Relaxed structures from a DFT study of these cases:
- H2O adsorbed on a full inhibitor layer of ethanol (bound by EtOH → C2H5O* + ½ H2; 6.7 per nm²) on bare TiN(100)
- the reaction C2H5O* + H2O → EtOH + OH* at a full inhibitor layer of ethanol (bound by EtOH → C2H5O* + ½ H2; 6.7 per nm²) on bare TiN(100)

They can include metastable forms and reference structures, such as a clean host or a free molecule. Learned potentials proposed many of the starting structures, and made any amorphous part.

A slab (C24H62N80O13Ti80), relaxed in r2SCAN+rVV10 with the first 80 atoms held:
259
Lattice="13.3585 0 0 0 13.3585 0 0 0 27.5" pbc="T T F"
N 0 0 6
N 6.679 0 6
Ti 4.676 0.668 6
Ti 11.355 0.668 6
N 2.672 1.336 6
N 9.351 1.336 6
Ti 0.668 2.004 6
Ti 7.347 2.004 6
N 5.343 2.672 6
N 12.023 2.672 6
Ti 3.34 3.34 6
Ti 10.019 3.34 6
N 1.336 4.008 6
N 8.015 4.008 6
Ti 6.011 4.676 6
Ti 12.691 4.676 6
N 4.008 5.343 6
N 10.687 5.343 6
Ti 2.004 6.011 6
Ti 8.683 6.011 6
N 0 6.679 6
N 6.679 6.679 6
Ti 4.676 7.347 6
Ti 11.355 7.347 6
N 2.672 8.015 6
N 9.351 8.015 6
Ti 0.668 8.683 6
Ti 7.347 8.683 6
N 5.343 9.351 6
N 12.023 9.351 6
Ti 3.34 10.019 6
Ti 10.019 10.019 6
N 1.336 10.687 6
N 8.015 10.687 6
Ti 6.011 11.355 6
Ti 12.691 11.355 6
N 4.008 12.023 6
N 10.687 12.023 6
Ti 2.004 12.691 6
Ti 8.683 12.691 6
Ti 0 0 8.112
Ti 6.679 0 8.112
N 4.676 0.668 8.112
N 11.355 0.668 8.112
Ti 2.672 1.336 8.112
Ti 9.351 1.336 8.112
N 0.668 2.004 8.112
N 7.347 2.004 8.112
Ti 5.343 2.672 8.112
Ti 12.023 2.672 8.112
N 3.34 3.34 8.112
N 10.019 3.34 8.112
Ti 1.336 4.008 8.112
Ti 8.015 4.008 8.112
N 6.011 4.676 8.112
N 12.691 4.676 8.112
Ti 4.008 5.343 8.112
Ti 10.687 5.343 8.112
N 2.004 6.011 8.112
N 8.683 6.011 8.112
Ti 0 6.679 8.112
Ti 6.679 6.679 8.112
N 4.676 7.347 8.112
N 11.355 7.347 8.112
Ti 2.672 8.015 8.112
Ti 9.351 8.015 8.112
N 0.668 8.683 8.112
N 7.347 8.683 8.112
Ti 5.343 9.351 8.112
Ti 12.023 9.351 8.112
N 3.34 10.019 8.112
N 10.019 10.019 8.112
Ti 1.336 10.687 8.112
Ti 8.015 10.687 8.112
N 6.011 11.355 8.112
N 12.691 11.355 8.112
Ti 4.008 12.023 8.112
Ti 10.687 12.023 8.112
N 2.004 12.691 8.112
N 8.683 12.691 8.112
Ti 4.667 0.642 10.218
Ti 11.35 0.678 10.218
N 9.349 1.333 10.239
Ti 0.671 2.007 10.219
Ti 7.351 2.003 10.227
N 5.347 2.673 10.242
Ti 3.341 3.334 10.221
Ti 10.026 3.364 10.222
N 1.331 4.018 10.232
Ti 12.651 4.643 10.211
Ti 6.02 4.711 10.22
Ti 2.038 6.032 10.219
Ti 8.676 5.975 10.225
N 0.003 6.671 10.235
Ti 4.675 7.316 10.215
Ti 11.352 7.358 10.229
N 9.351 8.014 10.246
Ti 0.664 8.698 10.216
Ti 7.352 8.682 10.227
N 5.343 9.353 10.243
Ti 3.328 10.02 10.228
Ti 10.029 10.047 10.226
N 1.335 10.699 10.235
Ti 12.672 11.323 10.223
Ti 6.021 11.39 10.217
Ti 2.037 12.705 10.216
Ti 8.672 12.656 10.221
N 0.004 13.349 10.236
N 6.68 0.008 10.26
N 2.674 1.341 10.252
N 12.02 2.665 10.256
N 8.013 4 10.264
N 4.011 5.337 10.264
N 10.683 5.35 10.265
N 6.684 6.685 10.261
N 2.675 8.021 10.257
N 12.017 9.346 10.271
N 8.015 10.679 10.262
N 4.012 12.018 10.263
N 10.687 12.028 10.267
Ti -0.001 0.017 12.205
Ti 9.356 1.335 12.214
Ti 5.341 2.67 12.209
Ti 1.332 3.997 12.212
Ti 13.351 6.695 12.203
Ti 9.356 8.016 12.217
Ti 5.342 9.349 12.208
N 4.67 0.689 12.308
N 11.366 0.677 12.285
N 0.667 2.003 12.294
N 7.347 2.002 12.302
N 3.335 3.33 12.308
N 10.024 3.319 12.308
N 6.017 4.664 12.304
N 12.7 4.672 12.309
N 1.99 6.013 12.333
N 8.68 6.017 12.311
N 4.673 7.359 12.308
N 11.359 7.354 12.325
N 0.657 8.668 12.269
N 7.348 8.682 12.303
N 3.349 10.013 12.304
N 10.029 10.007 12.333
Ti 1.345 10.683 12.299
N 6.018 11.345 12.297
N 12.695 11.362 12.318
N 1.995 12.702 12.305
N 8.674 12.702 12.294
Ti 3.994 5.348 12.535
Ti 10.707 5.322 12.532
Ti 2.677 8.007 12.472
Ti 3.998 12.035 12.536
Ti 10.712 12.014 12.53
Ti 6.689 0.007 12.57
Ti 2.669 1.347 12.568
Ti 12.03 2.657 12.599
Ti 8.002 4.001 12.573
Ti 6.691 6.68 12.568
Ti 12.025 9.342 12.587
Ti 7.994 10.692 12.559
O 4.032 11.884 14.344
O 6.632 0.117 14.372
O 2.524 1.308 14.382
O 12.096 2.63 14.398
O 8.013 3.889 14.377
O 4.009 5.191 14.353
O 10.695 5.427 14.362
O 6.652 6.799 14.374
O 2.533 8.14 14.372
O 12.19 9.377 14.43
O 1.309 10.479 14.417
O 7.996 10.614 14.368
O 10.659 12.274 14.355
H 10.124 0.894 14.473
H 1.86 9.648 14.539
H 0.38 10.169 14.543
H 4.346 3.231 14.837
H 4.337 9.916 14.817
H 0.022 4.937 14.857
H 0.739 7.288 14.923
H 10.118 7.316 14.874
H 0.649 0.765 15.015
H 1.202 3.586 14.974
C 9.996 13.302 15.036
H 2.172 6.252 15.084
H 6.241 8.654 15.127
H 1.899 12.858 15.107
H 8.923 13.078 15.08
H 4.875 0.677 15.244
H 6.144 1.918 15.198
H 8.409 2.088 15.25
C 4.587 4.243 15.209
H 5.678 4.371 15.188
H 8.925 6.046 15.181
C 9.996 6.276 15.227
C 1.808 7.274 15.217
H 4.928 7.46 15.246
H 8.604 8.871 15.243
H 9.784 10.204 15.223
C 4.555 10.921 15.218
C 1.71 0.567 15.26
C 6.014 7.596 15.336
H 5.646 11.042 15.258
C 5.953 0.846 15.359
C 8.601 3.158 15.417
H 9.688 3.309 15.378
C 8.727 9.96 15.365
C 0.347 4.085 15.453
C 12.55 3.12 15.625
C 12.017 9.075 15.794
H 10.993 8.733 15.96
H 11.72 3.63 16.126
H 12.677 8.241 16.061
H 12.848 2.273 16.255
H 11.686 11.117 16.344
C 10.574 0.182 16.418
H 11.657 0.309 16.355
H 0.687 4.456 16.424
H 2.854 10.905 16.54
H 2.973 4.2 16.638
C 4.048 4.378 16.62
C 10.521 6.159 16.646
H 13.343 10.581 16.637
C 3.936 11.035 16.598
C 6.418 0.444 16.745
C 1.988 0.953 16.699
H 11.596 6.349 16.677
C 6.488 7.239 16.732
C 1.947 7.696 16.666
C 12.294 10.278 16.676
C 8.271 10.377 16.749
H 6.981 3.331 16.84
C 8.042 3.572 16.766
H 7.556 7.438 16.844
H 1.581 8.714 16.825
H 7.479 0.665 16.885
H 3.036 0.762 16.94
H 10.147 1.089 16.853
H 1.787 2.012 16.871
H 8.157 4.645 16.916
H 6.315 6.181 16.931
H 7.223 10.118 16.913
H 8.38 11.455 16.873
H 6.271 12.733 16.898
H 10.34 5.16 17.042
H 4.238 5.378 17.013
H 2.997 7.664 16.962
H 4.142 12.012 17.037
H 10.36 12.706 17.088
H 4.524 3.648 17.282
H 10.023 6.878 17.303
H 1.384 7.023 17.318
H 4.345 10.266 17.26
H 1.366 0.363 17.378
H 5.853 0.985 17.508
H 5.95 7.827 17.48
H 8.872 9.875 17.513
H 8.566 3.05 17.571
H 12.047 10.04 17.714

A slab (C24H62N80O13Ti80), relaxed in r2SCAN+rVV10 with the first 80 atoms held:
259
Lattice="13.3585 0 0 0 13.3585 0 0 0 27.5" pbc="T T F"
N 0 0 6
N 6.679 0 6
Ti 4.676 0.668 6
Ti 11.355 0.668 6
N 2.672 1.336 6
N 9.351 1.336 6
Ti 0.668 2.004 6
Ti 7.347 2.004 6
N 5.343 2.672 6
N 12.023 2.672 6
Ti 3.34 3.34 6
Ti 10.019 3.34 6
N 1.336 4.008 6
N 8.015 4.008 6
Ti 6.011 4.676 6
Ti 12.691 4.676 6
N 4.008 5.343 6
N 10.687 5.343 6
Ti 2.004 6.011 6
Ti 8.683 6.011 6
N 0 6.679 6
N 6.679 6.679 6
Ti 4.676 7.347 6
Ti 11.355 7.347 6
N 2.672 8.015 6
N 9.351 8.015 6
Ti 0.668 8.683 6
Ti 7.347 8.683 6
N 5.343 9.351 6
N 12.023 9.351 6
Ti 3.34 10.019 6
Ti 10.019 10.019 6
N 1.336 10.687 6
N 8.015 10.687 6
Ti 6.011 11.355 6
Ti 12.691 11.355 6
N 4.008 12.023 6
N 10.687 12.023 6
Ti 2.004 12.691 6
Ti 8.683 12.691 6
Ti 0 0 8.112
Ti 6.679 0 8.112
N 4.676 0.668 8.112
N 11.355 0.668 8.112
Ti 2.672 1.336 8.112
Ti 9.351 1.336 8.112
N 0.668 2.004 8.112
N 7.347 2.004 8.112
Ti 5.343 2.672 8.112
Ti 12.023 2.672 8.112
N 3.34 3.34 8.112
N 10.019 3.34 8.112
Ti 1.336 4.008 8.112
Ti 8.015 4.008 8.112
N 6.011 4.676 8.112
N 12.691 4.676 8.112
Ti 4.008 5.343 8.112
Ti 10.687 5.343 8.112
N 2.004 6.011 8.112
N 8.683 6.011 8.112
Ti 0 6.679 8.112
Ti 6.679 6.679 8.112
N 4.676 7.347 8.112
N 11.355 7.347 8.112
Ti 2.672 8.015 8.112
Ti 9.351 8.015 8.112
N 0.668 8.683 8.112
N 7.347 8.683 8.112
Ti 5.343 9.351 8.112
Ti 12.023 9.351 8.112
N 3.34 10.019 8.112
N 10.019 10.019 8.112
Ti 1.336 10.687 8.112
Ti 8.015 10.687 8.112
N 6.011 11.355 8.112
N 12.691 11.355 8.112
Ti 4.008 12.023 8.112
Ti 10.687 12.023 8.112
N 2.004 12.691 8.112
N 8.683 12.691 8.112
Ti 4.672 0.642 10.221
Ti 11.351 0.675 10.219
N 9.347 1.332 10.239
Ti 0.665 2.009 10.219
Ti 7.344 2.002 10.229
N 5.344 2.672 10.243
Ti 3.339 3.331 10.228
Ti 10.027 3.36 10.217
N 1.335 4.02 10.239
Ti 6.023 4.706 10.222
Ti 12.668 4.665 10.23
Ti 2.025 6.042 10.224
Ti 8.669 5.977 10.216
N 0.002 6.67 10.239
Ti 4.661 7.317 10.225
Ti 11.365 7.361 10.221
N 9.351 8.015 10.242
Ti 0.68 8.663 10.222
Ti 7.344 8.685 10.223
N 5.343 9.351 10.243
Ti 3.34 10.005 10.224
Ti 10.016 10.052 10.215
N 1.332 10.694 10.235
Ti 12.654 11.331 10.213
Ti 6.019 11.391 10.225
Ti 2.045 12.719 10.209
Ti 8.674 12.652 10.226
N 0.004 13.349 10.23
N 6.682 0.005 10.265
N 2.675 1.342 10.257
N 12.021 2.671 10.255
N 8.014 3.999 10.26
N 4.007 5.335 10.27
N 10.683 5.352 10.259
N 6.679 6.686 10.26
N 2.677 8.018 10.254
N 12.022 9.35 10.259
N 8.009 10.681 10.267
N 4.011 12.014 10.263
N 10.683 12.03 10.265
Ti 13.355 0.01 12.199
Ti 9.356 1.344 12.207
Ti 5.342 2.667 12.218
Ti 1.329 3.988 12.229
Ti 9.349 8.025 12.209
Ti 5.336 9.346 12.209
Ti 1.345 10.668 12.204
N 4.675 0.681 12.316
N 11.361 0.68 12.3
N 0.668 1.999 12.293
N 7.348 2 12.31
N 3.332 3.323 12.308
N 10.025 3.324 12.308
N 6.024 4.662 12.297
N 12.693 4.674 12.301
N 2 6.014 12.328
N 8.683 6.018 12.303
Ti 0.012 6.707 12.305
N 4.67 7.358 12.317
N 11.336 7.376 12.272
N 0.686 8.691 12.292
N 7.343 8.684 12.299
N 3.335 10.005 12.313
N 10.022 10.013 12.321
N 6.006 11.344 12.303
N 12.704 11.36 12.317
N 1.987 12.686 12.305
N 8.682 12.699 12.306
Ti 10.688 5.332 12.44
Ti 3.99 5.349 12.528
Ti 12.015 9.37 12.476
Ti 3.993 12.03 12.54
Ti 10.694 12.023 12.546
Ti 2.669 1.336 12.558
Ti 12.033 2.673 12.588
Ti 8.01 4.001 12.569
Ti 6.698 6.674 12.551
Ti 8.004 10.672 12.61
Ti 6.694 13.355 12.583
Ti 2.67 8.019 12.66
O 4.072 5.108 14.347
O 10.782 5.532 14.346
O 6.688 0.09 14.394
O 2.509 1.25 14.383
O 12.149 2.706 14.385
O 8.082 3.903 14.373
O 6.692 6.781 14.359
O 13.047 6.786 14.393
O 12.237 9.299 14.375
O 7.966 10.638 14.387
O 3.971 11.905 14.352
O 10.719 12.216 14.366
H 12.212 6.226 14.482
H 12.738 7.731 14.526
O 2.63 7.997 14.454
H 4.585 3.137 14.568
H 0.633 4.725 14.589
H 10.104 7.437 14.734
H 10.737 0.87 14.767
H 0.786 9.947 14.822
H 0.591 0.745 14.923
H 1.428 3.141 14.918
H 5.825 4.334 15.047
H 4.204 9.992 15.036
H 12.844 11.166 14.965
H 1.81 12.803 15.03
C 4.75 4.118 15.065
H 8.962 6.125 15.095
C 10.018 6.41 15.143
H 6.432 8.656 15.125
C 13.096 10.115 15.144
H 9.246 0.002 15.196
C 1.638 0.515 15.204
H 6.322 1.929 15.2
H 8.636 2.138 15.238
H 5.012 7.587 15.174
H 5.614 11.069 15.202
C 10.344 13.292 15.187
H 9.836 3.442 15.301
C 0.714 3.884 15.283
C 6.1 7.622 15.31
C 4.522 11.017 15.284
H 5.012 0.742 15.36
C 6.103 0.871 15.402
C 8.765 3.221 15.389
C 12.708 3.267 15.54
H 10.154 9.877 15.635
H 2.976 6.416 15.683
C 2.411 7.351 15.692
H 1.351 7.095 15.759
C 8.176 10.7 15.763
H 12.021 4.031 15.919
H 8.875 8.694 15.958
H 8.463 11.72 16.031
H 1.116 4.309 16.206
C 9.227 9.701 16.182
H 12.788 2.479 16.301
H 7.227 10.488 16.279
H 3.191 3.7 16.497
C 4.241 3.986 16.488
C 10.532 6.415 16.573
H 11.567 6.761 16.619
C 12.975 9.798 16.622
C 10.884 13.125 16.595
H 11.976 13.08 16.577
C 1.854 0.841 16.67
C 6.475 7.196 16.717
C 4.071 11.367 16.689
C 6.644 0.496 16.769
H 7.713 0.707 16.84
C 8.238 3.617 16.755
H 3.884 8.438 16.848
H 13.232 8.757 16.826
H 2.985 11.302 16.773
H 2.895 0.666 16.94
H 1.616 1.882 16.887
H 7.19 3.337 16.867
H 8.315 4.696 16.896
H 6.135 6.177 16.908
H 7.557 7.222 16.855
C 2.817 8.22 16.862
H 2.276 9.165 16.857
H 4.371 12.382 16.943
H 4.807 3.217 17.018
H 4.353 4.928 17.029
H 10.489 5.409 16.993
H 11.956 9.978 16.965
H 6.494 12.793 16.966
H 10.511 12.209 17.056
H 10.587 0.616 17.216
H 9.931 7.073 17.202
H 0.29 10.436 17.201
H 1.224 0.203 17.296
H 9.416 9.766 17.257
H 4.513 10.684 17.419
H 6.133 1.065 17.55
H 8.812 3.122 17.543
H 6.021 7.86 17.457
H 2.587 7.7 17.796

A slab (C24H60N80O12Ti80), relaxed in r2SCAN+rVV10 with the first 80 atoms held:
256
Lattice="13.3585 0 0 0 13.3585 0 0 0 27.5" pbc="T T F"
N 0 0 6
N 6.679 0 6
Ti 4.676 0.668 6
Ti 11.355 0.668 6
N 2.672 1.336 6
N 9.351 1.336 6
Ti 0.668 2.004 6
Ti 7.347 2.004 6
N 5.343 2.672 6
N 12.023 2.672 6
Ti 3.34 3.34 6
Ti 10.019 3.34 6
N 1.336 4.008 6
N 8.015 4.008 6
Ti 6.011 4.676 6
Ti 12.691 4.676 6
N 4.008 5.343 6
N 10.687 5.343 6
Ti 2.004 6.011 6
Ti 8.683 6.011 6
N 0 6.679 6
N 6.679 6.679 6
Ti 4.676 7.347 6
Ti 11.355 7.347 6
N 2.672 8.015 6
N 9.351 8.015 6
Ti 0.668 8.683 6
Ti 7.347 8.683 6
N 5.343 9.351 6
N 12.023 9.351 6
Ti 3.34 10.019 6
Ti 10.019 10.019 6
N 1.336 10.687 6
N 8.015 10.687 6
Ti 6.011 11.355 6
Ti 12.691 11.355 6
N 4.008 12.023 6
N 10.687 12.023 6
Ti 2.004 12.691 6
Ti 8.683 12.691 6
Ti 0 0 8.112
Ti 6.679 0 8.112
N 4.676 0.668 8.112
N 11.355 0.668 8.112
Ti 2.672 1.336 8.112
Ti 9.351 1.336 8.112
N 0.668 2.004 8.112
N 7.347 2.004 8.112
Ti 5.343 2.672 8.112
Ti 12.023 2.672 8.112
N 3.34 3.34 8.112
N 10.019 3.34 8.112
Ti 1.336 4.008 8.112
Ti 8.015 4.008 8.112
N 6.011 4.676 8.112
N 12.691 4.676 8.112
Ti 4.008 5.343 8.112
Ti 10.687 5.343 8.112
N 2.004 6.011 8.112
N 8.683 6.011 8.112
Ti 0 6.679 8.112
Ti 6.679 6.679 8.112
N 4.676 7.347 8.112
N 11.355 7.347 8.112
Ti 2.672 8.015 8.112
Ti 9.351 8.015 8.112
N 0.668 8.683 8.112
N 7.347 8.683 8.112
Ti 5.343 9.351 8.112
Ti 12.023 9.351 8.112
N 3.34 10.019 8.112
N 10.019 10.019 8.112
Ti 1.336 10.687 8.112
Ti 8.015 10.687 8.112
N 6.011 11.355 8.112
N 12.691 11.355 8.112
Ti 4.008 12.023 8.112
Ti 10.687 12.023 8.112
N 2.004 12.691 8.112
N 8.683 12.691 8.112
Ti 4.669 0.642 10.222
Ti 11.352 0.68 10.22
N 9.348 1.333 10.242
Ti 0.668 2.006 10.218
Ti 7.348 2.003 10.229
N 5.347 2.674 10.244
Ti 3.341 3.33 10.222
Ti 10.027 3.364 10.222
N 1.333 4.02 10.236
Ti 12.652 4.643 10.213
Ti 6.019 4.714 10.222
Ti 2.042 6.039 10.216
Ti 8.675 5.975 10.222
N 0.003 6.668 10.234
Ti 4.67 7.321 10.222
Ti 11.352 7.359 10.22
N 9.348 8.013 10.242
Ti 0.668 8.685 10.218
Ti 7.348 8.683 10.229
N 5.346 9.353 10.244
Ti 3.341 10.01 10.222
Ti 10.027 10.044 10.222
N 1.333 10.699 10.236
Ti 12.653 11.323 10.213
Ti 6.019 11.393 10.222
Ti 2.043 12.718 10.215
Ti 8.675 12.654 10.222
N 0.004 13.347 10.234
N 6.682 0.007 10.263
N 2.674 1.342 10.256
N 12.019 2.665 10.257
N 8.013 4.001 10.263
N 4.01 5.337 10.266
N 10.683 5.349 10.263
N 6.682 6.686 10.263
N 2.675 8.021 10.256
N 12.02 9.344 10.258
N 8.013 10.68 10.262
N 4.011 12.017 10.266
N 10.684 12.029 10.263
Ti 0 0.019 12.201
Ti 9.356 1.335 12.213
Ti 5.342 2.671 12.213
Ti 1.33 3.992 12.212
Ti 0 6.699 12.201
Ti 9.356 8.015 12.212
Ti 5.343 9.351 12.213
Ti 1.33 10.672 12.212
N 4.671 0.686 12.313
N 11.362 0.673 12.296
N 0.666 2.002 12.297
N 7.348 2.004 12.305
N 3.335 3.333 12.306
N 10.026 3.323 12.311
N 6.016 4.667 12.306
N 12.702 4.672 12.309
N 1.987 6.014 12.324
N 8.68 6.021 12.305
N 4.671 7.365 12.312
N 11.362 7.352 12.296
N 0.666 8.681 12.297
N 7.348 8.683 12.304
N 3.335 10.012 12.306
N 10.026 10.002 12.311
N 6.016 11.346 12.306
N 12.702 11.351 12.309
N 1.987 12.693 12.324
N 8.68 12.7 12.306
Ti 10.71 5.327 12.527
Ti 3.989 5.352 12.537
Ti 3.988 12.031 12.537
Ti 10.711 12.006 12.527
Ti 6.691 0.004 12.579
Ti 2.672 1.351 12.567
Ti 12.028 2.659 12.604
Ti 8.004 4.008 12.569
Ti 6.691 6.683 12.579
Ti 2.671 8.03 12.567
Ti 12.028 9.338 12.604
Ti 8.004 10.688 12.569
O 6.653 0.114 14.38
O 2.55 1.348 14.389
O 12.087 2.634 14.402
O 8.043 3.899 14.374
O 4.005 5.179 14.354
O 10.717 5.499 14.353
O 6.653 6.794 14.38
O 2.55 8.027 14.389
O 12.087 9.313 14.403
O 8.043 10.579 14.374
O 4.005 11.858 14.354
O 10.717 12.178 14.353
H 10.246 0.791 14.663
H 10.245 7.471 14.663
H 4.367 3.213 14.798
H 4.369 9.893 14.797
H 13.342 4.942 14.901
H 13.347 11.619 14.898
H 1.168 3.598 15.022
H 1.17 10.273 15.019
H 0.703 0.751 15.052
H 0.703 7.429 15.052
H 6.176 1.907 15.236
H 8.438 2.074 15.201
H 9.779 3.236 15.206
C 4.603 4.22 15.187
H 5.692 4.358 15.16
H 2.008 6.218 15.154
H 9.049 6.281 15.238
C 10.124 6.486 15.152
H 6.175 8.586 15.238
H 8.439 8.754 15.201
H 9.779 9.918 15.209
C 4.603 10.9 15.187
H 5.693 11.038 15.16
H 2.007 12.898 15.154
H 9.049 12.959 15.237
C 10.124 13.165 15.152
C 1.774 0.601 15.289
H 4.922 0.653 15.314
C 8.697 3.134 15.349
C 1.774 7.28 15.289
H 4.923 7.33 15.315
C 6.002 0.832 15.395
C 6.002 7.509 15.396
C 8.697 9.814 15.35
C 0.307 4.087 15.496
C 0.31 10.765 15.494
C 12.512 3.117 15.643
C 12.514 9.797 15.642
H 11.668 3.623 16.13
H 11.671 10.304 16.13
H 12.798 2.266 16.274
H 12.799 8.945 16.274
H 11.859 0.067 16.399
H 11.86 6.748 16.398
H 0.632 4.455 16.473
C 10.79 6.559 16.513
H 0.637 11.133 16.47
C 10.789 13.237 16.513
H 2.998 4.149 16.624
C 4.075 4.321 16.605
H 3 10.826 16.625
C 4.076 11 16.605
C 2.048 1.013 16.722
C 8.296 3.572 16.744
C 2.048 7.692 16.721
C 8.293 10.252 16.744
C 6.521 0.426 16.761
C 6.522 7.103 16.761
H 7.579 0.672 16.869
H 1.81 2.065 16.883
H 7.226 3.424 16.908
H 8.519 4.63 16.889
H 6.41 6.028 16.905
H 7.58 7.351 16.869
H 1.809 8.744 16.883
H 7.223 10.101 16.906
H 8.514 11.31 16.89
H 6.407 12.71 16.906
H 3.103 0.861 16.959
H 4.273 5.309 17.022
H 3.103 7.541 16.959
H 4.273 11.989 17.022
H 10.357 0.688 17.108
H 10.663 5.623 17.06
H 10.358 7.369 17.107
H 10.661 12.301 17.06
H 4.552 3.572 17.242
H 4.555 10.252 17.242
H 1.451 0.411 17.411
H 1.45 7.09 17.411
H 5.967 0.946 17.548
H 8.84 2.995 17.496
H 5.967 7.621 17.549
H 8.837 9.675 17.497
